Relaxed structures from a DFT study of these cases:
- solid Mo(C6H9)(C5H5)(CO)2 (C6H9 has SMILES C1=CCCC[CH-]1); molecular crystal, 4 formula units per primitive cell, hypothetical packing copied from the Cr analogue
- gaseous Mo(C6H9)(C5H5)(CO)2 (C6H9 has SMILES C1=CCCC[CH-]1); 4 formula units per primitive cell, hypothetical packing copied from the Cr analogue

They can include metastable forms, forms that only their symmetry keeps from distorting, and reference structures, such as a clean host or a free molecule. Many lattices were held, and may come from another functional.

The crystal (Mo(C6H9)(C5H5)(CO)2), relaxed in rev-vdW-DF2 with the lattice free:
{"group": "P2_1/c", "cell": {"a": 13.3, "b": 7.508, "c": 12.034, "beta": 108.57}, "sites": [["C", "4e", 0.0359, 0.6928, 0.2355], ["C", "4e", 0.0603, 0.6268, 0.1353], ["C", "4e", 0.1112, 0.6194, 0.3379], ["C", "4e", 0.1448, 0.0088, 0.1399], ["C", "4e", 0.1509, 0.5145, 0.1763], ["C", "4e", 0.1823, 0.5097, 0.3013], ["C", "4e", 0.2181, 0.5113, 0.8663], ["C", "4e", 0.3181, 0.6441, 0.6352], ["C", "4e", 0.3605, 0.7451, 0.7401], ["C", "4e", 0.3613, 0.0414, 0.1287], ["C", "4e", 0.3813, 0.1489, 0.2422], ["C", "4e", 0.3834, 0.6476, 0.847], ["C", "4e", 0.4301, 0.038, 0.3534], ["H", "4e", 0.016, 0.6569, 0.0445], ["H", "4e", 0.0301, 0.2206, 0.7665], ["H", "4e", 0.1122, 0.6403, 0.4276], ["H", "4e", 0.189, 0.0552, 0.6211], ["H", "4e", 0.2484, 0.0661, 0.8588], ["H", "4e", 0.2936, 0.7187, 0.5525], ["H", "4e", 0.3052, 0.204, 0.2442], ["H", "4e", 0.308, 0.1175, 0.055], ["H", "4e", 0.37, 0.6102, 0.239], ["H", "4e", 0.4106, 0.7245, 0.9287], ["H", "4e", 0.4224, 0.1107, 0.43], ["H", "4e", 0.4333, 0.2366, 0.7417], ["H", "4e", 0.437, 0.0251, 0.1089], ["H", "4e", 0.4834, 0.5216, 0.1303], ["Mo", "4e", 0.1999, 0.6889, 0.7447], ["O", "4e", 0.108, 0.1255, 0.0739], ["O", "4e", 0.2295, 0.0954, 0.4416]]}

A free molecule (13 C, 14 H, 1 Mo and 2 O atoms), relaxed in rev-vdW-DF2:
30
pbc="F F F"
H -1.635 -2.188 -0.205
H -2.158 -2.961 1.291
H -3.083 -0.591 0.834
H -2.397 -0.86 2.441
H -0.026 -2.625 2.357
H 0.355 -3.149 0.713
H -1.614 1.358 1.434
H 1.827 -1.202 1.312
H 0.791 0.967 2.02
H 0.909 1.385 -3.431
H -0.472 3.126 -1.88
H 3.042 0.512 -2.004
H 0.794 3.31 0.496
H 2.963 1.696 0.42
O 0.743 -2.397 -1.846
O -2.591 0.083 -1.728
C 0.562 -1.337 -1.37
C -1.503 0.199 -1.297
C -1.554 -2.13 0.891
C -2.139 -0.794 1.364
C -0.085 -2.322 1.292
C -1.182 0.374 1.218
C 0.752 -1.065 1.15
C 0.192 0.184 1.547
C 1.153 1.664 -2.409
C 0.427 2.587 -1.592
C 2.282 1.207 -1.657
C 1.101 2.691 -0.345
C 2.245 1.84 -0.385
Mo 0.302 0.436 -0.629

A free molecule (13 C, 14 H, 1 Mo and 2 O atoms), relaxed in rev-vdW-DF2:
30
pbc="F F F"
H -0.956 0.288 2.552
H -1.092 1.923 3.198
H -2.694 1.313 1.264
H -1.807 2.832 1.086
H 0.947 2.645 2.138
H 1.303 1.042 2.792
H -1.79 1.47 -1.077
H 2.21 1.198 0.452
H 0.67 1.801 -1.432
H -1.006 -3.229 -1.725
H -1.192 -0.975 -3.208
H 1.507 -3.4 -0.765
H 1.223 0.251 -3.154
H 2.895 -1.253 -1.645
O 1.223 -1.598 2.359
O -2.658 -1.334 0.876
C 0.792 -1.239 1.325
C -1.611 -1.076 0.406
C -0.79 1.347 2.307
C -1.684 1.73 1.12
C 0.703 1.568 2.033
C -1.118 1.315 -0.224
C 1.13 1.162 0.635
C 0.278 1.481 -0.464
C -0.207 -2.512 -1.898
C -0.309 -1.315 -2.67
C 1.117 -2.602 -1.391
C 0.962 -0.669 -2.635
C 1.847 -1.462 -1.846
Mo 0.108 -0.703 -0.408
